Relaxed structures: amorphous Hf58Si22Zr20 oxide

A learned potential made each cell by melting and quenching, and DFT then relaxed it at 0 K.

A cell of the glass, with its volume free (Hf19O66Si7Zr7), relaxed in r2SCAN+rVV10:
99
Lattice="10.7214 0 0 0 10.7214 0 0 0 10.7214" pbc="T T T"
O 7.136 9.372 0.184
Hf 2.281 0.938 0.549
Hf 6.011 4.471 0.548
Zr 9.499 4.877 0.462
Hf 5.483 10.628 0.545
O 0.94 5.209 0.736
Hf 6.526 7.53 0.655
Zr 2.694 4.191 0.802
Zr 10.72 9.344 0.838
O 4.709 8.722 1.008
O 9.62 2.715 1.25
O 7.923 6.028 1.256
O 2.205 7.616 1.353
O 4.471 3.497 1.591
O 5.206 6.235 1.567
O 1.669 2.623 1.69
O 3.996 0.875 1.776
O 10.244 7.55 1.909
O 9.403 10.263 2.011
O 1.418 10.479 2.059
O 6.513 0.599 2.188
O 6.901 3.557 2.244
O 9.956 4.968 2.518
O 2.851 5.523 2.521
O 7.278 8.115 2.45
Hf 0.945 6.203 2.62
Hf 3.865 7.375 2.623
Hf 5.081 2.151 2.971
Hf 0.007 2.816 3.052
Hf 8.708 6.816 3.107
Hf 7.813 9.994 3.08
O 3.733 9.436 3.592
Si 7.575 3.76 3.7
O 1.608 7.892 3.841
Hf 1.738 10.067 3.916
O 3.65 2.929 4.102
O 8.973 3.054 4.131
O 1.211 4.036 4.122
O 0.225 1.182 4.209
O 7.791 5.294 4.232
O 8.824 8.506 4.377
O 4.411 7.036 4.49
O 6.269 9.16 4.517
O 6.408 3.011 4.571
O 10.329 6.329 4.571
O 5.215 0.734 4.659
Si 4.807 9.85 4.766
O 8.173 0.333 4.868
Si 2.613 3.791 4.928
O 2.635 0.568 5.176
O 0.446 9.658 5.511
O 3.123 5.13 5.58
Hf 0.694 7.696 5.68
Si 3.776 6.57 5.896
Zr 9.924 0.65 5.98
Zr 6.705 1.536 5.976
Zr 9.155 5.217 6.056
Zr 7.672 8.884 6.058
O 4.273 9.396 6.219
O 7.886 6.866 6.333
O 2.336 2.954 6.39
O 2.47 7.403 6.419
Si 2.386 1.302 6.537
O 10.346 3.798 6.728
O 6.489 10.478 6.884
O 4.934 6.361 7.013
O 8.451 1.827 7.077
O 0.897 1.176 7.249
O 10.474 6.595 7.167
O 9.109 9.87 7.184
O 3.593 1.06 7.587
O 5.855 2.567 7.621
O 7.751 4.617 7.581
Hf 6.642 6.37 7.914
Hf 4.788 10.106 8.017
Hf 0.856 3.223 8.14
O 7.069 8.354 8.177
O 1.38 5.036 8.549
Si 0.384 6.32 8.683
Hf 7.587 2.834 8.758
O 4.346 8.527 9.039
Hf 4.348 2.514 9.116
Hf 8.069 9.932 9.082
O 1.314 7.516 9.194
O 6.198 0.158 9.291
O 10.11 3.081 9.519
O 9.81 6.053 9.598
O 2.301 2.616 9.774
O 8.503 1.202 9.852
O 6.308 6.154 9.878
O 3.975 0.671 10.022
O 4.172 4.399 9.999
O 9.611 9.137 9.98
O 5.992 2.583 10.221
Hf 2.834 8.154 10.235
O 7.848 4.07 10.307
O 1.927 9.809 10.412
Si 9.798 1.853 10.603
O 0.237 0.789 10.719

A cell of the glass, with its volume free (Hf19O66Si8Zr6), relaxed in r2SCAN+rVV10:
99
Lattice="10.7078 0 0 0 10.7078 0 0 0 10.7078" pbc="T T T"
O 6.865 4.161 0.056
O 7.602 0.992 0.228
O 10.446 1.124 0.283
O 4.483 5.858 0.346
Zr 1.126 5.71 0.443
Hf 8.541 5.256 0.518
O 2.528 1.543 0.649
O 7.679 7.148 0.722
Hf 1.388 10.542 0.711
Hf 3.833 7.648 0.814
O 3.295 9.733 0.983
Hf 6.461 2.423 1.092
Hf 3.332 3.33 1.135
O 10.423 4.435 1.195
O 8.424 9.338 1.203
O 5.587 8.422 1.283
O 5.18 0.772 1.514
O 1.776 7.42 1.568
Zr 9.005 0.594 1.761
Si 7.164 8.374 1.858
O 2.403 5.012 2.011
O 0.153 9.901 2.227
O 8.176 2.394 2.278
O 5.178 3.435 2.517
O 8.383 5.153 2.497
Hf 4.583 10.003 2.785
O 0.025 1.748 2.866
Hf 9.772 3.526 2.902
O 6.708 9.761 2.868
O 2.66 2.908 3.043
O 3.694 8.015 2.989
Si 2.15 7.554 3.191
O 7.608 7.608 3.279
O 2.891 0.209 3.362
Si 2.293 4.582 3.625
O 8.963 10.451 3.664
Si 10.502 9.625 3.862
O 1.181 8.535 4.031
Si 5.12 3.894 4.133
O 1.872 6.229 4.09
Hf 1.652 1.528 4.159
O 0.832 3.927 4.166
O 6.246 5 4.427
Hf 7.995 5.834 4.401
O 3.693 4.635 4.452
O 8.841 3.739 4.61
Hf 7.597 9.268 4.681
O 10.005 5.936 4.847
O 5.276 9.818 4.796
O 0.388 0.049 4.884
O 9.682 8.558 4.855
O 5.278 2.691 5.213
Hf 0.495 7.27 5.77
O 7.423 7.506 5.805
Hf 10.345 4.1 5.932
O 3.293 0.583 6.089
O 0.936 2.155 6.083
Si 4.627 10.357 6.178
O 8.252 10.404 6.466
Zr 10.072 0.724 6.645
O 8.612 5.19 6.792
O 0.951 5.351 6.827
O 2.04 7.94 6.833
O 5.831 0.517 6.858
O 9.301 2.69 7.016
Hf 5.127 2.53 7.203
O 4.451 9.082 7.178
O 3.15 3.231 7.393
O 10.155 7.656 7.526
O 0.817 10.405 7.524
Zr 8.212 7.127 7.59
Hf 2.224 1.296 7.776
O 6.033 4.251 7.844
Hf 8.019 3.776 8.2
Hf 7.344 0.126 8.342
Zr 2.365 4.922 8.264
O 4.042 5.759 8.293
O 6.914 2.07 8.37
O 4.102 1.324 8.542
O 6.071 7.44 8.565
Hf 1.623 8.638 8.574
Si 4.993 8.649 8.629
O 9.29 0.779 8.706
O 0.771 2.255 8.816
O 8.195 8.902 8.854
O 7.875 5.716 9.142
Zr 5.667 5.556 9.42
O 1.642 6.681 9.43
O 5.658 9.98 9.36
O 2.368 10.528 9.442
O 3.689 8.254 9.522
Si 10.104 1.922 9.59
O 9.259 3.315 9.782
O 2.22 4.219 10.258
O 0.354 9.147 10.256
Hf 4.176 0.592 10.396
Hf 9.237 8.339 10.405
O 10.017 6.522 10.542
O 4.779 2.645 10.596

A cell of the glass, with its volume free (Hf20O68Si7Zr7), relaxed in r2SCAN+rVV10:
102
Lattice="10.8878 0 0 0 10.8878 0 0 0 10.8878" pbc="T T T"
O 5.952 1.063 0.038
O 3.578 6.309 0.008
Zr 2.953 4.246 0.1
Si 4.948 7.275 0.139
O 7.702 8.734 0.27
O 1.818 9.497 0.412
O 0.928 4.621 0.514
O 0.773 7.246 0.502
O 10.351 2.454 0.671
O 4.523 3.011 0.742
O 6.825 4.759 1.094
O 3.184 0.77 1.262
Hf 6.489 2.692 1.349
O 9.517 5.036 1.315
O 10.042 9.504 1.339
Si 10.672 3.881 1.43
O 5.516 7.275 1.634
Si 8.482 8.925 1.634
Hf 9.373 0.752 1.661
O 2.58 3.699 2.136
O 8.251 2.242 2.344
Zr 3.01 9.968 2.331
O 8.705 7.535 2.441
Hf 0.785 7.777 2.406
O 2.822 7.843 2.378
O 7.91 10.255 2.446
O 5.6 1.135 2.568
Hf 7.669 5.77 2.609
Hf 3.826 2.192 2.808
O 0.084 3.553 3.006
O 5.505 3.498 3.078
O 10.471 0.815 3.25
O 1.182 9.536 3.253
O 4.789 9.482 3.306
O 0.746 6.206 3.494
Hf 4.522 7.408 3.503
O 2.771 0.57 3.755
O 6.034 6.035 3.849
Hf 1.831 4.557 3.853
O 8.518 4.591 3.948
O 3.475 5.674 3.911
Zr 6.392 10.841 4.019
Hf 9.405 2.631 4.165
O 3.365 3.167 4.528
Hf 4.982 4.434 4.713
Zr 0.963 -0.001 4.756
O 8.035 1.249 4.804
O 7.103 9.451 5.276
O 5.601 1.302 5.395
O 0.053 1.787 5.362
O 7.879 6.958 5.397
O 3.939 7.719 5.43
O 6.557 3.928 5.842
O 1.325 3.977 5.835
O 0.419 9.429 6.003
O 9.101 3.306 6.056
Hf 8.341 5.181 6.153
O 2.164 1.131 6.325
Si 7.543 8.269 6.255
Si 1.153 2.408 6.378
Hf 7.345 2.181 6.469
O 1.675 6.687 6.588
O 4.597 9.977 6.593
O 4.148 5.49 6.75
Si 3.283 6.951 6.663
Zr 4.223 1.016 6.885
O 10.075 6.067 6.918
O 3.88 3.004 7.269
O 8.832 8.567 7.25
Hf 10.885 8.047 7.401
O 6.462 7.934 7.468
Hf 0.728 4.951 7.693
O 0.592 2.803 7.825
O 6.084 1.541 7.944
O 7.594 4.827 7.95
Si 3.952 4.4 8.016
O 8.689 1.673 8.105
O 3.524 7.664 8.141
Hf 4.938 9.179 8.303
O 2.543 4.836 8.702
O 1.258 9.061 8.746
O 4.002 0.106 8.839
O 0.807 6.598 8.975
O 6.746 9.897 9.036
O 10.317 4.345 9.255
O 4.979 4.396 9.27
Hf 7.813 8.113 9.251
Hf 10.172 2.247 9.38
O 9.844 8.372 9.448
O 0.556 0.766 9.47
Hf 7.285 0.909 9.456
Hf 6.925 4.831 9.776
O 6.036 6.879 9.889
O 2.592 2.615 9.993
O 8.401 6.268 9.99
Hf 2.298 7.859 10.022
Zr 0.099 9.945 10.236
O 7.555 2.927 10.317
Hf 3.955 1.298 10.444
Zr 10.31 6.031 10.417
O 9.095 0.453 10.479
O 4.249 8.675 10.452

A cell of the glass, with its volume free (Hf19O66Si7Zr7), relaxed in r2SCAN+rVV10:
99
Lattice="10.7068 0 0 0 10.7068 0 0 0 10.7068" pbc="T T T"
O 2.726 9.476 0.117
O 6.249 8.311 0.28
O 3.043 3.823 0.361
O 8.738 7.248 0.366
O 0.151 4.996 0.451
O 8.378 10.099 0.54
O 2.514 6.704 0.73
Hf 4.46 7.126 0.676
O 0.345 8.549 1.098
O 5.809 0.244 1.332
Zr 9.975 0.521 1.289
O 0.758 2.39 1.334
O 5.563 5.71 1.403
O 5.735 3.062 1.504
O 7.966 4.525 1.457
Hf 9.718 3.513 1.556
Hf 10.376 6.66 1.584
O 3.581 1.569 1.657
Hf 7.772 8.482 1.835
Si 6.448 4.475 1.962
O 3.996 8.407 2.209
Hf 2.015 9.022 2.27
Zr 2.286 2.928 2.381
O 2.731 4.845 2.723
Hf 5.214 1.414 2.837
O 9.443 1.912 2.776
O 0.708 10.612 2.802
O 10.35 4.984 2.933
O 1.356 7.188 3.012
O 9.038 7.317 2.963
O 8.285 10.002 3.081
O 6.466 7.814 3.225
O 6.418 4.449 3.595
Si 2.342 6.042 3.658
O 5.367 10.499 3.989
O 6.82 1.938 4.117
O 0.974 2.789 4.058
O 3.829 2.314 4.191
Hf 4.709 8.574 4.165
O 2.686 9.332 4.213
O 3.673 6.71 4.374
Zr 0.129 0.968 4.507
Si 7.013 3.454 4.73
Hf 7.415 10.621 4.735
Zr 7.964 7.39 4.815
Zr 10.521 4.413 4.852
O 8.548 3.837 5.144
O 1.677 5.477 5.053
O 9.053 0.934 5.401
O 6.33 8.794 5.476
O 2.143 0.919 5.643
Si 3.414 1.943 5.737
O 8.653 9.049 5.656
O 7.02 6.073 5.81
O 9.738 6.072 5.812
O 0.236 10.096 5.909
O 6.268 3.542 6.168
Hf 2.105 9.631 6.222
O 3.955 8.489 6.34
Hf 3.056 6.504 6.355
O 4.58 1.222 6.629
O 2.91 3.223 6.626
O 0.271 3.338 6.597
O 1.445 7.721 6.641
O 7.045 0.337 6.909
Hf 8.063 4.981 7.118
O 4.564 5.562 7.108
Hf 9.212 10.261 7.209
Si 1.604 3.713 7.437
Zr 5.734 9.238 7.383
Hf 6.203 2.116 7.635
O 1.836 5.351 7.709
Hf 10.579 6.8 7.677
O 8.559 6.995 7.813
O 8.013 3.037 7.958
O 9.992 1.088 8.075
O 9.779 4.914 8.318
O 5.753 7.604 8.336
O 10.269 8.847 8.259
O 2.286 9.822 8.365
Si 5.119 5.215 8.568
O 7.545 9.376 8.689
Hf 9.862 2.844 8.849
O 4.947 3.584 8.815
O 6.748 5.407 8.819
O 1.259 3.305 8.973
O 4.823 9.931 9.185
Hf 7.47 7.366 9.38
O 0.835 6.993 9.471
Si 3.3 10.367 9.549
O 6.178 1.521 9.589
O 4.131 5.963 9.645
O 3.282 1.235 9.678
Hf 0.817 9.058 9.817
Zr 1.936 5.272 10.106
O 0.325 0.132 10.417
Hf 6.605 10.438 10.353
Hf 4.447 2.519 10.583
O 9.252 2.303 10.687

A cell of the glass, with its volume free (Hf19O66Si8Zr6), relaxed in r2SCAN+rVV10:
99
Lattice="10.6679 0 0 0 10.6679 0 0 0 10.6679" pbc="T T T"
Si 2.521 3.463 0.044
O 5.907 4.849 0.04
Hf 0.351 9.49 0.02
Hf 9.723 2.564 0.107
O 4.854 7.332 0.073
O 0.4 7.42 0.745
Si 3.938 8.614 0.702
O 5.087 9.78 0.692
O 0.119 0.992 0.802
O 3.08 0.637 1.03
O 5.965 1.407 0.993
O 9.168 9.512 0.997
Hf 6.7 6.635 1.071
Hf 7.137 10.211 1.062
O 7.936 3.358 1.387
O 8.637 5.92 1.443
O 2.003 3.097 1.517
Hf 5.809 3.338 1.548
O 10.345 3.791 1.827
O 6.9 8.386 1.856
O 0.934 9.621 1.995
Hf 1.624 1.042 2.181
Si 8.888 4.443 2.156
O 3.515 8.423 2.288
O 2.729 5.917 2.429
O 6.026 5.476 2.535
Hf 1.405 7.636 2.665
O 7.838 0.291 2.788
O 4.23 3.715 2.817
Hf 9.666 9.886 2.99
Zr 1.541 4.383 3.077
O 0.277 5.988 3.07
O 6.396 2.67 3.574
Hf 4.401 5.727 3.649
O 10.579 0.827 3.665
O 8.647 4.53 3.744
O 2.097 2.37 3.779
O 10.413 8.252 3.798
O 2.22 10.412 3.963
O 4.508 0.85 4.25
O 5.892 9.556 4.211
Hf 6.62 0.82 4.311
Hf 3.847 9.365 4.347
O 8.027 7.014 4.373
O 2.536 7.573 4.568
Zr 4.211 2.829 4.69
O 2.994 4.688 4.785
Zr 9.834 6.297 4.791
O 0.621 4.536 5.041
O 5.031 7.203 5.006
Hf 1.334 1.083 5.149
O 5.517 4.552 5.118
Zr 7.394 3.853 5.246
O 8.334 10.04 5.208
Hf 6.871 8.194 5.281
O 8.161 1.859 5.351
Si 8.856 0.619 6.17
O 5.697 2.101 6.172
O 2.526 2.68 6.202
Si 1.783 4.208 6.19
O 8.823 5.054 6.219
O 10.385 1.005 6.428
Hf 3.319 7.066 6.427
O 10.317 7.486 6.37
O 3.785 9.086 6.384
O 2.03 0.228 6.762
O 2.442 5.392 7.102
O 6.982 8.239 7.205
O 0.637 3.581 7.291
O 7.437 3.46 7.479
O 8.16 0.406 7.603
Si 5.988 2.734 7.655
O 1.82 7.92 7.751
Si 0.23 7.472 7.85
Zr 9.5 4.16 7.96
O 4.86 3.776 8.092
O 4.675 6.828 8.077
Hf 1.139 1.669 8.18
Hf 2.803 9.769 8.202
O 10.534 5.991 8.483
O 3.08 1.101 8.846
O 6.16 1.548 8.814
O 9.81 2.262 8.76
Hf 6.062 8.225 8.877
O 4.708 9.739 8.854
Si 7.554 0.645 9.049
O 0.879 10.497 9.035
O 10.168 8.278 9.108
Zr 4.446 5.226 9.393
O 7.14 9.854 9.633
O 1.31 2.841 9.842
O 7.602 7.107 9.91
O 9.321 4.515 9.977
Hf 4.444 0.841 10.311
O 2.694 5.02 10.278
Hf 9.596 6.555 10.298
O 8.256 1.174 10.403
O 2.639 8.929 10.405
O 4.097 2.945 10.643

A cell of the glass, with its volume free (Hf20O68Si7Zr7), relaxed in r2SCAN+rVV10:
102
Lattice="10.8684 0 0 0 10.8684 0 0 0 10.8684" pbc="T T T"
Si 1.399 9.808 0.096
O 3.043 9.589 0.431
O 6.67 5.987 0.717
O 5.048 7.952 0.728
O 0.552 6.641 0.771
O 0.759 3.821 0.912
Hf 4.591 5.837 0.907
O 1.424 0.309 1.168
Hf 5.787 2.687 1.201
O 9.11 4.795 1.161
O 8.91 7.539 1.239
O 4.1 1.547 1.313
Hf 2.125 2.207 1.268
O 0.218 9.221 1.26
Hf 9.722 3.004 1.622
Si 10.501 7.726 1.627
Zr 4.859 10.328 1.596
O 6.333 0.896 1.938
O 9.262 0.896 2.029
Hf 6.889 7.515 2.031
O 4.82 4.118 2.137
O 6.798 9.463 2.057
O 2.974 6.048 2.214
Hf 1.041 5.301 2.321
O 0.428 1.961 2.534
O 7.439 2.998 2.718
O 2.331 3.601 2.854
Hf 0.266 10.742 2.863
Hf 7.846 0.022 3.016
O 5.463 6.39 2.997
O 0.142 7.146 3.062
O 9.443 9.492 3.316
O 4.427 9.913 3.421
O 10.583 4.106 3.473
Zr 3.765 4.918 3.741
O 2.281 0.97 3.755
O 1.463 9.371 3.899
O 7.472 7.578 4.059
Hf 1.214 2.58 4.308
Si 7.233 3.282 4.346
O 7.865 4.925 4.457
O 1.754 5.667 4.498
O 5.678 4.072 4.736
O 10.702 0.822 4.758
Hf 6.287 6.129 4.876
Hf 3.149 10.359 4.852
O 6.456 1.871 5.039
Hf 1.144 7.64 5.019
Hf 8.892 8.557 5.148
O 7.962 10.53 5.054
O 3.118 3.466 5.226
O 4.242 6.208 5.247
O 8.607 2.805 5.26
Hf 9.723 4.745 5.329
O 10.027 6.795 5.36
O 3.037 8.541 5.804
O 4.212 0.756 5.945
O 0.539 3.605 5.937
O 10.74 9.186 5.897
Si 0.043 10.803 6.12
Hf 4.755 2.584 6.169
Hf 7.876 1.136 6.423
O 1.561 0.241 6.575
Hf 2.073 4.778 6.573
O 6.201 6.592 6.84
O 1.714 6.724 6.872
O 7.931 8.522 6.871
Hf 3.983 7.216 7.049
O 9.699 0.289 7.159
O 9.401 4.688 7.23
O 3.838 5.156 7.589
O 3.297 2.643 7.68
O 6.09 3.168 7.659
Si 6.896 7.753 7.817
O 6.651 0.418 7.88
O 5.434 8.518 8.045
O 8.511 2.279 8.185
O 0.343 2.138 8.335
Zr 2.2 1.081 8.41
O 1.397 4.588 8.532
Si 7.186 3.043 8.83
Hf 10.228 3.885 8.783
O 3.378 10.443 8.751
O 3.27 7.422 8.921
O 7.513 7.261 9.195
Zr 9.9 0.844 9.301
Zr 3.492 3.996 9.293
Si 6.779 0.331 9.499
O 7.9 4.31 9.496
O 10.261 5.819 9.53
Zr 1.329 6.587 9.65
Hf 4.236 8.977 9.717
O 0.805 10.858 9.751
O 8.264 10.715 9.884
O 6.629 1.97 10.035
O 1.155 8.498 9.952
O 2.546 2.37 10.143
O 5.664 10.388 10.335
O 9.729 2.459 10.509
O 5.081 4.066 10.53
O 2.926 5.539 10.544
Zr 8.443 5.98 10.538
